Relaxed structures: P42/mnm GeO2(110) on I-42d CuGaSe2(101)

2 cells of GeO2(110) on 1 of CuGaSe2(101), with [001] along [010]; the film is strained by −0.5% and −2.7% in the plane and +1.2% along its normal. The learned potential PET-MAD placed the film on the substrate, for up to three pairs of terminations. DFT then relaxed up to 6 Å on each side of the interface, with the rest of the substrate held and the rest of the film rigid, and the same atoms of each slab alone.

The strained slab of P42/mnm GeO2(110) alone (24 Ge and 48 O atoms), relaxed in r2SCAN+rVV10:
72
Lattice="5.5943 0 0 2.7971 6.1885 0 0 0 32" pbc="T T F"
O 3.606 1.894 6.859
O 6.403 1.894 6.859
Ge 2.207 1.894 7.949
Ge 5.005 1.894 7.949
O 2.208 3.835 7.993
O 5.005 3.835 7.993
O 5.005 6.141 7.995
O 7.802 6.141 7.995
Ge 3.606 4.988 8.281
Ge 6.403 4.988 8.281
O 3.606 1.894 9.328
O 6.403 1.895 9.328
O 3.606 4.987 10.082
O 6.403 4.987 10.082
Ge 3.606 1.894 11.204
Ge 6.403 1.893 11.204
O 2.208 0.676 11.276
O 5.004 0.676 11.276
O 2.207 3.112 11.279
O 5.005 3.112 11.279
Ge 5.005 4.988 11.331
Ge 7.802 4.988 11.331
O 3.606 4.989 12.503
O 6.403 4.989 12.503
O 3.606 1.891 13.201
O 6.403 1.891 13.201
O 2.207 0.001 14.428
O 5.004 0.001 14.428
Ge 2.208 1.894 14.426
Ge 5.005 1.894 14.426
O 2.208 3.786 14.423
O 5.005 3.786 14.423
Ge 3.606 4.988 14.426
Ge 6.403 4.988 14.426
O 3.606 1.895 15.651
O 6.403 1.895 15.651
O 3.606 4.986 16.349
O 6.403 4.986 16.349
O 2.208 0.692 17.571
O 5.005 0.692 17.571
Ge 3.606 1.893 17.574
Ge 6.403 1.893 17.574
O 2.207 3.095 17.576
O 5.004 3.095 17.576
Ge 5.005 4.988 17.574
Ge 7.802 4.988 17.574
O 3.606 4.989 18.799
O 6.403 4.989 18.799
O 3.606 1.891 19.497
O 6.403 1.891 19.497
O 2.207 0.014 20.727
O 5.004 0.014 20.727
Ge 2.207 1.89 20.666
Ge 5.005 1.89 20.666
O 2.208 3.767 20.719
O 5.005 3.767 20.719
Ge 3.606 4.984 20.785
Ge 6.403 4.984 20.785
O 3.606 1.893 21.917
O 6.403 1.893 21.917
O 3.606 4.977 22.671
O 6.403 4.977 22.671
Ge 3.606 1.888 23.716
Ge 6.403 1.888 23.716
O 2.208 0.739 24.013
O 5.005 0.739 24.013
O 2.207 3.036 24.027
O 5.004 3.036 24.027
Ge 5.003 4.982 24.04
Ge 7.801 4.982 24.04
O 3.604 4.989 25.137
O 6.401 4.989 25.137

The interface (10 Cu, 10 Ga, 24 Ge, 48 O and 20 Se atoms), relaxed in r2SCAN+rVV10:
112
Lattice="5.5943 0 0 2.7971 6.1885 0 0 0 57.6" pbc="T T F"
Se 4.212 5.305 7.135
Se 6.908 2.914 8.146
Ga 2.404 0.838 8.323
Ga 2.785 4.657 8.92
Se 4.281 0.423 9.699
Cu 5.707 2.336 10.139
Se 4.198 4.105 10.836
Cu 5.562 5.978 11.452
Se 1.393 1.666 12.07
Ga 2.797 3.527 12.711
Se 6.971 5.39 13.335
Ga 5.594 1.065 13.959
Se 4.196 2.938 14.602
Cu 5.594 4.791 15.206
Se 1.42 0.466 15.83
Cu 2.797 2.329 16.454
Se 6.993 4.183 17.058
Ga 2.797 6.055 17.701
Se 4.174 1.73 18.325
Ga 5.594 3.593 18.949
Se 4.196 5.466 19.592
Cu 2.797 1.131 20.197
Se 1.42 2.994 20.82
Cu 2.797 4.858 21.444
Se 4.196 0.523 22.049
Ga 5.594 2.396 22.692
Se 4.174 4.259 23.316
Ga 5.594 6.122 23.939
Se 1.399 1.806 24.582
Cu 2.797 3.66 25.187
Se 7.014 5.523 25.811
Cu 5.67 1.135 26.482
Se 4.243 3.003 26.985
Ga 5.564 4.923 27.654
Se 1.358 0.568 28.445
Ga 2.831 2.448 28.862
Se 7.17 4.431 29.375
Cu 0.078 0.036 30.433
Se 4.102 1.917 30.847
Cu 5.552 3.68 30.819
O 3.24 5.209 32.202
O 6.013 5.18 32.232
O 1.84 3.268 33.324
O 1.833 0.928 33.357
Ge 3.28 2.09 33.361
Ge 4.636 5.208 33.406
Ge 7.438 5.186 33.382
O 4.699 0.902 33.496
O 4.683 3.29 33.5
Ge 6.065 2.104 33.676
O 3.252 5.18 34.678
O 6.056 5.201 34.688
O 3.251 2.1 35.37
O 6.079 2.106 35.449
O 1.863 0.215 36.614
O 4.667 0.221 36.617
Ge 1.888 2.103 36.647
Ge 4.646 2.103 36.632
O 1.867 3.99 36.621
O 4.664 3.985 36.614
Ge 3.265 5.193 36.588
Ge 6.063 5.2 36.585
O 3.267 2.106 37.839
O 6.064 2.106 37.839
O 3.267 5.196 38.538
O 6.064 5.196 38.538
O 1.869 0.903 39.759
O 4.666 0.903 39.759
Ge 3.267 2.104 39.762
Ge 6.065 2.104 39.762
O 1.869 3.306 39.764
O 4.666 3.306 39.764
Ge 4.666 5.199 39.763
Ge 7.463 5.199 39.763
O 3.267 5.2 40.987
O 6.064 5.2 40.987
O 3.267 2.102 41.686
O 6.064 2.102 41.686
O 1.869 0.211 42.912
O 4.666 0.211 42.912
Ge 1.869 2.104 42.91
Ge 4.666 2.104 42.91
O 1.869 3.997 42.907
O 4.666 3.997 42.907
Ge 3.268 5.198 42.91
Ge 6.065 5.198 42.91
O 3.267 2.106 44.135
O 6.064 2.106 44.135
O 3.267 5.196 44.834
O 6.064 5.196 44.834
Ge 4.666 5.195 46.003
Ge 7.463 5.195 46.003
O 1.869 0.884 46.055
O 4.666 0.884 46.055
Ge 3.267 2.101 46.122
Ge 6.064 2.101 46.122
O 1.868 3.319 46.063
O 4.666 3.319 46.063
O 3.267 5.198 47.254
O 6.064 5.198 47.254
O 3.268 2.094 48.008
O 6.065 2.094 48.008
Ge 3.267 5.193 49.053
Ge 6.064 5.193 49.053
O 1.869 4.043 49.349
O 4.666 4.043 49.349
O 1.868 0.152 49.364
O 4.665 0.152 49.364
Ge 1.868 2.099 49.377
Ge 4.665 2.099 49.377
O 3.266 2.105 50.474
O 6.063 2.105 50.474
